Relaxed structures: R-3m Pt3Te4(0001) on Fm-3m CoSi2(111)

12 cells of Pt3Te4(0001) on 13 of CoSi2(111), with [1-100] along [3-41]; the film is strained by −2.3% and −2.3% in the plane and +3.7% along its normal. The learned potential PET-MAD placed the film on the substrate, for up to three pairs of terminations. DFT then relaxed up to 6 Å on each side of the interface, with the rest of the substrate held and the rest of the film rigid, and the same atoms of each slab alone.

The interface (52 Co, 36 Pt, 104 Si and 48 Te atoms), relaxed in r2SCAN+rVV10:
240
Lattice="-3.7533 13.0017 0 -9.3832 -9.7513 0 0 0 35.84" pbc="T T F"
Si -9.389 -7.583 6.654
Si -7.512 -4.333 6.654
Si -9.389 -1.083 6.654
Si -5.635 -1.083 6.654
Si -1.882 -1.083 6.654
Si -11.265 2.168 6.654
Si -7.512 2.168 6.654
Si -3.759 2.168 6.654
Si -9.389 5.418 6.654
Si -5.635 5.418 6.654
Si -1.882 5.418 6.654
Si -7.512 8.669 6.654
Si -3.759 8.669 6.654
Co -7.511 -6.503 7.272
Co -9.387 -3.252 7.272
Co -5.634 -3.252 7.272
Co -11.264 -0.002 7.272
Co -7.511 -0.002 7.272
Co -3.757 -0.002 7.272
Co -0.004 -0.002 7.272
Co -9.387 3.248 7.272
Co -5.634 3.248 7.272
Co -1.881 3.248 7.272
Co -7.511 6.499 7.272
Co -3.757 6.499 7.272
Co -5.634 9.749 7.272
Si -9.387 -5.418 8.049
Si -5.634 -5.418 8.049
Si -11.264 -2.167 8.049
Si -7.51 -2.167 8.049
Si -3.757 -2.167 8.049
Si -9.387 1.083 8.049
Si -5.634 1.083 8.049
Si -1.88 1.083 8.049
Si -11.264 4.333 8.049
Si -7.51 4.333 8.049
Si -3.757 4.333 8.049
Si -5.634 7.584 8.049
Si -3.757 10.834 8.049
Si -7.509 -6.499 9.572
Si -9.386 -3.249 9.572
Si -5.633 -3.249 9.572
Si -11.263 0.001 9.572
Si -7.509 0.001 9.572
Si -3.756 0.001 9.572
Si -0.003 0.001 9.572
Si -9.386 3.252 9.572
Si -5.633 3.252 9.572
Si -1.879 3.252 9.572
Si -7.509 6.502 9.572
Si -3.756 6.502 9.572
Si -5.633 9.753 9.572
Co -9.39 -5.417 10.345
Co -5.636 -5.417 10.345
Co -11.266 -2.167 10.345
Co -7.513 -2.167 10.345
Co -3.76 -2.167 10.345
Co -9.39 1.084 10.345
Co -5.636 1.084 10.345
Co -1.883 1.084 10.345
Co -11.266 4.334 10.345
Co -7.513 4.334 10.345
Co -3.76 4.334 10.345
Co -5.636 7.585 10.345
Co -3.76 10.835 10.345
Si -9.387 -7.583 11.112
Si -7.51 -4.333 11.112
Si -9.387 -1.083 11.112
Si -5.633 -1.083 11.112
Si -1.88 -1.083 11.112
Si -11.263 2.168 11.112
Si -7.51 2.168 11.112
Si -3.757 2.168 11.112
Si -9.387 5.418 11.112
Si -5.633 5.418 11.112
Si -1.88 5.418 11.112
Si -7.51 8.669 11.112
Si -3.757 8.669 11.112
Si -9.399 -5.415 12.64
Si -5.633 -5.417 12.642
Si -11.275 -2.169 12.648
Si -7.527 -2.173 12.63
Si -3.741 -2.202 12.632
Si -9.371 1.078 12.634
Si -5.618 1.083 12.625
Si -1.869 1.063 12.635
Si -11.243 4.325 12.639
Si -7.483 4.347 12.644
Si -3.751 4.342 12.645
Si -3.739 10.806 12.645
Si -5.614 7.57 12.656
Co -5.625 -1.1 13.341
Co -9.378 -7.593 13.398
Co -7.528 -4.334 13.409
Co -9.406 -1.09 13.42
Co -1.867 -1.128 13.402
Co -11.248 2.14 13.413
Co -7.483 2.175 13.389
Co -3.751 2.165 13.393
Co -9.363 5.422 13.42
Co -7.493 8.638 13.435
Co -5.614 5.416 13.48
Co -1.887 5.427 13.451
Co -3.752 8.655 13.486
Si -7.506 -6.506 14.127
Si -5.636 -3.26 14.104
Si -7.497 -0.009 14.079
Si -3.75 -0.021 14.081
Si -9.367 3.243 14.115
Si -1.875 3.233 14.13
Si -3.746 12.981 14.106
Si -9.39 -3.25 14.189
Si -11.252 -0.006 14.218
Si -5.614 3.235 14.182
Si -7.5 6.489 14.22
Si -5.637 9.729 14.216
Si -3.749 6.494 14.253
Si -5.622 -1.085 15.577
Si -7.468 2.143 15.649
Si -9.376 -7.593 15.68
Si -7.516 -4.313 15.684
Si -9.369 -1.068 15.686
Si -1.886 -1.109 15.669
Si -11.233 2.149 15.688
Si -3.747 2.134 15.651
Si -9.367 5.42 15.7
Si -1.857 5.419 15.722
Si -7.53 8.658 15.706
Si -5.621 5.381 15.754
Si -3.751 8.686 15.76
Co -7.481 -0.006 16.323
Co -3.742 -0.025 16.334
Co -7.497 -6.492 16.395
Co -5.643 -3.23 16.364
Co -13.122 3.231 16.363
Co -9.357 3.239 16.375
Co -1.878 3.226 16.408
Co -9.394 -3.231 16.542
Co -5.596 3.212 16.547
Co -11.236 0.02 16.629
Co -7.505 6.493 16.617
Co -5.66 9.729 16.623
Co -3.745 6.501 16.703
Si -9.371 -5.44 17.022
Si -5.671 -5.373 17.049
Si -7.452 -2.114 17.013
Si -3.842 -2.123 17.023
Si -5.615 0.989 17.001
Si -1.88 1.049 16.995
Si -11.253 4.325 16.987
Si -7.519 4.252 17.022
Si -3.7 4.277 17.034
Si -5.655 7.573 17.048
Si -3.791 10.893 17.027
Si -11.224 -2.14 17.054
Si -9.287 1.1 17.052
Te -9.127 -2.188 19.311
Te -11.898 0.605 19.314
Te -4.652 2.887 19.287
Te -7.391 5.653 19.311
Te -3.59 6.606 19.312
Te -6.275 9.462 19.285
Te -10.12 -5.826 19.523
Te -5.436 -0.931 19.476
Te -1.726 0.235 19.526
Te -8.319 1.653 19.542
Te -6.286 -4.748 19.561
Te -11.074 4.44 19.585
Pt -5.751 7.219 20.64
Pt -4.729 -3.083 20.744
Pt -11.36 -1.558 20.657
Pt -3.926 0.736 20.738
Pt -6.758 3.421 20.691
Pt -2.992 4.465 20.672
Pt -4.75 11.004 20.683
Pt -9.504 -7.972 20.8
Pt -8.531 -4.229 20.779
Pt -7.639 -0.489 20.776
Pt -10.474 2.253 20.781
Pt -9.491 6.075 20.794
Pt -10.754 -3.688 22.212
Pt -3.202 -1.423 22.221
Pt -9.844 0.061 22.246
Pt -6.117 1.231 22.237
Pt -5.165 5.032 22.161
Pt -7.891 7.715 22.236
Pt -4.167 8.808 22.152
Pt -7.907 -6.367 22.318
Pt -6.916 -2.606 22.268
Pt -2.332 2.355 22.25
Pt -12.653 2.851 22.282
Pt -8.897 3.87 22.278
Te -4.554 2.875 23.449
Te -3.576 6.635 23.428
Te -6.336 9.386 23.434
Te -10.116 -5.813 23.548
Te -9.151 -2.1 23.464
Te -5.396 -0.909 23.502
Te -12.03 0.66 23.486
Te -7.332 5.522 23.48
Te -6.305 -4.766 23.566
Te -1.689 0.208 23.556
Te -8.312 1.697 23.562
Te -11.071 4.449 23.585
Te -9.515 -7.994 26.279
Te -8.576 -4.202 26.279
Te -4.823 -3.119 26.279
Te -11.391 -1.493 26.279
Te -7.638 -0.41 26.279
Te -3.885 0.674 26.279
Te -10.453 2.299 26.279
Te -6.7 3.382 26.279
Te -2.946 4.466 26.279
Te -9.515 6.091 26.279
Te -5.761 7.175 26.279
Te -4.823 10.967 26.279
Pt -7.951 -6.369 27.714
Pt -10.766 -3.66 27.714
Pt -7.013 -2.577 27.714
Pt -3.26 -1.493 27.714
Pt -9.828 0.132 27.714
Pt -6.074 1.216 27.714
Pt -2.321 2.299 27.714
Pt -12.643 2.841 27.714
Pt -8.889 3.924 27.714
Pt -5.136 5.008 27.714
Pt -7.951 7.717 27.714
Pt -4.198 8.8 27.714
Te -10.142 -5.827 29.175
Te -6.389 -4.743 29.175
Te -9.204 -2.035 29.175
Te -5.45 -0.951 29.175
Te -1.697 0.132 29.175
Te -12.019 0.674 29.175
Te -8.265 1.757 29.175
Te -4.512 2.841 29.175
Te -11.08 4.466 29.175
Te -7.327 5.55 29.175
Te -3.574 6.633 29.175
Te -6.389 9.342 29.175

The strained slab of R-3m Pt3Te4(0001) alone (36 Pt and 48 Te atoms), relaxed in r2SCAN+rVV10:
84
Lattice="-3.7533 13.0017 0 -9.3832 -9.7513 0 0 0 23.04" pbc="T T F"
Te -10.117 -5.827 6.682
Te -6.364 -4.743 6.682
Te -9.178 -2.034 6.682
Te -5.425 -0.951 6.682
Te -1.672 0.133 6.682
Te -11.993 0.674 6.682
Te -8.24 1.758 6.682
Te -4.487 2.841 6.682
Te -11.055 4.466 6.682
Te -7.302 5.55 6.682
Te -3.549 6.633 6.682
Te -6.364 9.342 6.682
Pt -9.496 -7.993 7.96
Pt -8.557 -4.2 7.96
Pt -4.804 -3.117 7.96
Pt -11.372 -1.492 7.96
Pt -7.619 -0.408 7.96
Pt -3.866 0.675 7.96
Pt -10.434 2.3 7.96
Pt -6.681 3.384 7.96
Pt -2.927 4.467 7.96
Pt -9.496 6.093 7.96
Pt -5.742 7.176 7.96
Pt -4.804 10.968 7.96
Pt -7.925 -6.369 9.465
Pt -10.74 -3.66 9.465
Pt -6.987 -2.577 9.465
Pt -3.233 -1.493 9.465
Pt -9.802 0.132 9.465
Pt -6.048 1.216 9.465
Pt -2.295 2.299 9.465
Pt -12.617 2.841 9.465
Pt -8.863 3.924 9.465
Pt -5.11 5.008 9.465
Pt -7.925 7.716 9.465
Pt -4.172 8.8 9.465
Te -10.118 -5.826 10.746
Te -6.365 -4.743 10.746
Te -9.18 -2.034 10.746
Te -5.427 -0.951 10.746
Te -1.674 0.133 10.746
Te -11.995 0.675 10.746
Te -8.242 1.758 10.746
Te -4.489 2.842 10.746
Te -11.057 4.467 10.746
Te -7.303 5.55 10.746
Te -3.55 6.634 10.746
Te -6.365 9.342 10.746
Te -9.502 -7.989 13.494
Te -8.564 -4.197 13.494
Te -4.811 -3.113 13.494
Te -11.379 -1.488 13.494
Te -7.626 -0.405 13.494
Te -3.873 0.679 13.494
Te -10.441 2.304 13.494
Te -6.688 3.387 13.494
Te -2.934 4.471 13.494
Te -9.502 6.096 13.494
Te -5.749 7.18 13.494
Te -4.811 10.972 13.494
Pt -7.939 -6.363 14.929
Pt -10.754 -3.655 14.929
Pt -7.001 -2.571 14.929
Pt -3.247 -1.488 14.929
Pt -9.816 0.137 14.929
Pt -6.062 1.221 14.929
Pt -2.309 2.304 14.929
Pt -12.63 2.846 14.929
Pt -8.877 3.93 14.929
Pt -5.124 5.013 14.929
Pt -7.939 7.722 14.929
Pt -4.186 8.805 14.929
Te -10.13 -5.822 16.39
Te -6.376 -4.738 16.39
Te -9.191 -2.029 16.39
Te -5.438 -0.946 16.39
Te -1.685 0.137 16.39
Te -12.006 0.679 16.39
Te -8.253 1.763 16.39
Te -4.5 2.846 16.39
Te -11.068 4.471 16.39
Te -7.315 5.555 16.39
Te -3.561 6.638 16.39
Te -6.376 9.347 16.39

The interface (52 Co, 36 Pt, 104 Si and 48 Te atoms), relaxed in r2SCAN+rVV10:
240
Lattice="-3.7533 13.0017 0 -9.3832 -9.7513 0 0 0 35.84" pbc="T T F"
Si -9.389 -7.583 6.729
Si -7.512 -4.333 6.729
Si -9.389 -1.083 6.729
Si -5.635 -1.083 6.729
Si -1.882 -1.083 6.729
Si -11.265 2.168 6.729
Si -7.512 2.168 6.729
Si -3.759 2.168 6.729
Si -9.389 5.418 6.729
Si -5.635 5.418 6.729
Si -1.882 5.418 6.729
Si -7.512 8.669 6.729
Si -3.759 8.669 6.729
Co -7.511 -6.503 7.347
Co -9.387 -3.252 7.347
Co -5.634 -3.252 7.347
Co -11.264 -0.002 7.347
Co -7.511 -0.002 7.347
Co -3.757 -0.002 7.347
Co -0.004 -0.002 7.347
Co -9.387 3.248 7.347
Co -5.634 3.248 7.347
Co -1.881 3.248 7.347
Co -7.511 6.499 7.347
Co -3.757 6.499 7.347
Co -5.634 9.749 7.347
Si -9.387 -5.418 8.123
Si -5.634 -5.418 8.123
Si -11.264 -2.167 8.123
Si -7.51 -2.167 8.123
Si -3.757 -2.167 8.123
Si -9.387 1.083 8.123
Si -5.634 1.083 8.123
Si -1.88 1.083 8.123
Si -11.264 4.333 8.123
Si -7.51 4.333 8.123
Si -3.757 4.333 8.123
Si -5.634 7.584 8.123
Si -3.757 10.834 8.123
Si -7.509 -6.499 9.647
Si -9.386 -3.249 9.647
Si -5.633 -3.249 9.647
Si -11.263 0.001 9.647
Si -7.509 0.001 9.647
Si -3.756 0.001 9.647
Si -0.003 0.001 9.647
Si -9.386 3.252 9.647
Si -5.633 3.252 9.647
Si -1.879 3.252 9.647
Si -7.509 6.502 9.647
Si -3.756 6.502 9.647
Si -5.633 9.753 9.647
Co -9.39 -5.417 10.42
Co -5.636 -5.417 10.42
Co -11.266 -2.167 10.42
Co -7.513 -2.167 10.42
Co -3.76 -2.167 10.42
Co -9.39 1.084 10.42
Co -5.636 1.084 10.42
Co -1.883 1.084 10.42
Co -11.266 4.334 10.42
Co -7.513 4.334 10.42
Co -3.76 4.334 10.42
Co -5.636 7.585 10.42
Co -3.76 10.835 10.42
Si -9.387 -7.583 11.187
Si -7.51 -4.333 11.187
Si -9.387 -1.083 11.187
Si -5.633 -1.083 11.187
Si -1.88 -1.083 11.187
Si -11.263 2.168 11.187
Si -7.51 2.168 11.187
Si -3.757 2.168 11.187
Si -9.387 5.418 11.187
Si -5.633 5.418 11.187
Si -1.88 5.418 11.187
Si -7.51 8.669 11.187
Si -3.757 8.669 11.187
Si -9.391 -5.434 12.72
Si -5.644 -5.418 12.706
Si -11.253 -2.201 12.722
Si -7.499 -2.176 12.709
Si -3.732 -2.161 12.709
Si -9.378 1.077 12.717
Si -5.604 1.091 12.72
Si -1.875 1.092 12.723
Si -11.28 4.339 12.719
Si -7.503 4.327 12.709
Si -3.737 4.32 12.723
Si -5.623 7.558 12.708
Si -3.751 10.833 12.711
Co -7.503 8.658 13.431
Co -9.402 -7.587 13.545
Co -7.528 -4.344 13.487
Co -9.381 -1.114 13.491
Co -5.609 -1.087 13.464
Co -1.861 -1.07 13.489
Co -11.27 2.171 13.492
Co -7.484 2.165 13.491
Co -3.735 2.173 13.548
Co -9.393 5.417 13.462
Co -5.618 5.386 13.485
Co -1.868 5.387 13.546
Co -3.753 8.644 13.459
Si -7.506 -6.51 14.241
Si -5.625 -3.266 14.175
Si -11.262 -0.016 14.179
Si -7.496 -0.015 14.183
Si -3.745 -0.01 14.25
Si -9.38 3.246 14.185
Si -7.503 6.492 14.175
Si -3.753 6.487 14.237
Si -5.63 9.74 14.174
Si -9.379 -3.267 14.289
Si -5.623 3.243 14.288
Si -1.874 3.24 14.34
Si -3.754 12.992 14.287
Si -5.61 -1.126 15.726
Si -9.354 5.437 15.724
Si -7.502 8.661 15.68
Si -3.782 8.667 15.72
Si -9.377 -7.595 15.82
Si -7.498 -4.343 15.752
Si -9.379 -1.116 15.769
Si -1.874 -1.093 15.756
Si -11.268 2.176 15.769
Si -7.481 2.163 15.768
Si -3.754 2.158 15.824
Si -5.629 5.412 15.75
Si -1.866 5.41 15.821
Co -5.621 -3.279 16.432
Co -11.266 -0.002 16.437
Co -7.497 -0.024 16.443
Co -9.364 3.251 16.445
Co -7.486 6.51 16.434
Co -5.643 9.75 16.434
Co -7.491 -6.512 16.546
Co -3.751 6.503 16.545
Co -3.757 -0.018 16.571
Co -9.373 -3.264 16.679
Co -5.627 3.25 16.677
Co -3.754 12.991 16.674
Co -1.875 3.241 16.842
Si -9.38 1.075 17.018
Si -9.321 -5.416 17.149
Si -5.57 -5.402 17.104
Si -7.453 -2.174 17.103
Si -3.759 -2.241 17.109
Si -11.312 -2.104 17.071
Si -5.661 0.998 17.079
Si -1.888 1.022 17.146
Si -11.17 4.34 17.074
Si -7.533 4.37 17.101
Si -3.792 4.373 17.142
Si -5.675 7.616 17.097
Si -3.768 10.786 17.095
Te -2.924 -0.505 19.338
Te -7.469 -5.496 19.368
Te -10.207 -2.745 19.384
Te -5.653 2.305 19.383
Te -1.875 3.265 19.433
Te -12.296 3.731 19.385
Te -4.637 6.047 19.358
Te -6.552 -1.68 19.56
Te -9.387 1.099 19.584
Te -8.399 4.944 19.558
Te -7.519 8.683 19.576
Te -3.833 9.781 19.556
Pt -9.683 -4.897 20.913
Pt -8.735 -1.085 20.92
Pt -5.011 0.07 20.916
Pt -1.292 1.103 20.905
Pt -11.606 1.624 20.916
Pt -7.822 2.755 20.921
Pt -4.046 3.835 20.907
Pt -10.68 5.407 20.926
Pt -3.088 7.57 20.91
Pt -5.935 -3.794 21.027
Pt -6.874 6.533 21.024
Pt -5.972 10.301 21.019
Te -3.443 1.648 22.349
Te -9.08 -7.038 22.361
Te -8.155 -3.274 22.376
Te -4.366 -2.108 22.414
Te -10.953 -0.553 22.359
Te -7.174 0.571 22.367
Te -10.035 3.277 22.368
Te -6.214 4.348 22.373
Te -2.497 5.429 22.353
Te -9.109 7.056 22.422
Te -5.296 8.107 22.413
Te -4.41 11.966 22.366
Te -7.533 -5.393 25.05
Te -10.348 -2.684 25.05
Te -6.594 -1.601 25.05
Te -2.841 -0.517 25.05
Te -9.409 1.108 25.05
Te -5.656 2.192 25.05
Te -1.903 3.275 25.05
Te -12.224 3.817 25.05
Te -8.471 4.9 25.05
Te -4.718 5.984 25.05
Te -7.533 8.692 25.05
Te -3.779 9.776 25.05
Pt -9.723 -4.853 26.341
Pt -5.969 -3.769 26.341
Pt -8.784 -1.061 26.341
Pt -5.031 0.023 26.341
Pt -1.278 1.106 26.341
Pt -11.599 1.648 26.341
Pt -7.846 2.731 26.341
Pt -4.093 3.815 26.341
Pt -10.661 5.44 26.341
Pt -6.907 6.524 26.341
Pt -3.154 7.607 26.341
Pt -5.969 10.316 26.341
Pt -9.097 -7.021 27.847
Pt -8.159 -3.229 27.847
Pt -4.405 -2.145 27.847
Pt -10.973 -0.52 27.847
Pt -7.22 0.563 27.847
Pt -3.467 1.647 27.847
Pt -10.035 3.272 27.847
Pt -6.282 4.356 27.847
Pt -2.529 5.439 27.847
Pt -9.097 7.064 27.847
Pt -5.344 8.148 27.847
Pt -4.405 11.94 27.847
Te -7.534 -5.396 29.126
Te -10.348 -2.687 29.126
Te -6.595 -1.604 29.126
Te -2.842 -0.52 29.126
Te -9.41 1.105 29.126
Te -5.657 2.189 29.126
Te -1.904 3.272 29.126
Te -12.225 3.814 29.126
Te -8.472 4.897 29.126
Te -4.719 5.981 29.126
Te -7.534 8.689 29.126
Te -3.78 9.773 29.126

The strained slab of R-3m Pt3Te4(0001) alone (36 Pt and 48 Te atoms), relaxed in r2SCAN+rVV10:
84
Lattice="-3.7533 13.0017 0 -9.3832 -9.7513 0 0 0 23.04" pbc="T T F"
Te -7.506 -5.41 6.712
Te -10.322 -2.702 6.711
Te -6.568 -1.618 6.711
Te -2.815 -0.535 6.711
Te -9.383 1.091 6.711
Te -5.63 2.174 6.711
Te -1.876 3.258 6.711
Te -12.198 3.799 6.711
Te -8.445 4.883 6.711
Te -4.691 5.966 6.711
Te -7.506 8.675 6.711
Te -3.753 9.758 6.712
Pt -9.697 -4.868 8.153
Pt -5.943 -3.785 8.153
Pt -8.759 -1.076 8.153
Pt -5.005 0.007 8.153
Pt -1.252 1.091 8.153
Pt -11.573 1.632 8.153
Pt -7.82 2.716 8.153
Pt -4.066 3.799 8.153
Pt -10.635 5.425 8.153
Pt -6.882 6.508 8.153
Pt -3.128 7.591 8.153
Pt -5.944 10.3 8.153
Te -9.072 -7.035 9.572
Te -8.134 -3.243 9.572
Te -4.381 -2.159 9.573
Te -10.949 -0.534 9.573
Te -7.196 0.549 9.572
Te -3.443 1.633 9.573
Te -10.011 3.258 9.573
Te -6.257 4.341 9.572
Te -2.504 5.425 9.573
Te -9.072 7.05 9.572
Te -5.319 8.134 9.572
Te -4.381 11.926 9.572
Te -7.514 -5.398 12.316
Te -10.329 -2.69 12.316
Te -6.575 -1.606 12.316
Te -2.822 -0.523 12.316
Te -9.39 1.103 12.316
Te -5.637 2.186 12.316
Te -1.884 3.27 12.316
Te -12.205 3.811 12.316
Te -8.452 4.895 12.316
Te -4.699 5.978 12.316
Te -7.514 8.687 12.316
Te -3.76 9.77 12.316
Pt -9.704 -4.858 13.607
Pt -5.95 -3.775 13.607
Pt -8.765 -1.066 13.607
Pt -5.012 0.017 13.607
Pt -1.259 1.101 13.607
Pt -11.58 1.643 13.607
Pt -7.827 2.726 13.607
Pt -4.074 3.81 13.607
Pt -10.642 5.435 13.607
Pt -6.889 6.518 13.607
Pt -3.135 7.602 13.607
Pt -5.95 10.31 13.607
Pt -9.078 -7.026 15.112
Pt -8.14 -3.234 15.112
Pt -4.386 -2.151 15.112
Pt -10.955 -0.525 15.112
Pt -7.201 0.558 15.112
Pt -3.448 1.642 15.112
Pt -10.016 3.267 15.112
Pt -6.263 4.35 15.112
Pt -2.51 5.434 15.112
Pt -9.078 7.059 15.112
Pt -5.325 8.142 15.112
Pt -4.386 11.935 15.112
Te -7.515 -5.401 16.392
Te -10.33 -2.692 16.392
Te -6.576 -1.609 16.392
Te -2.823 -0.526 16.392
Te -9.391 1.1 16.392
Te -5.638 2.183 16.392
Te -1.885 3.267 16.392
Te -12.206 3.808 16.392
Te -8.453 4.892 16.392
Te -4.7 5.975 16.392
Te -7.515 8.684 16.392
Te -3.761 9.767 16.392
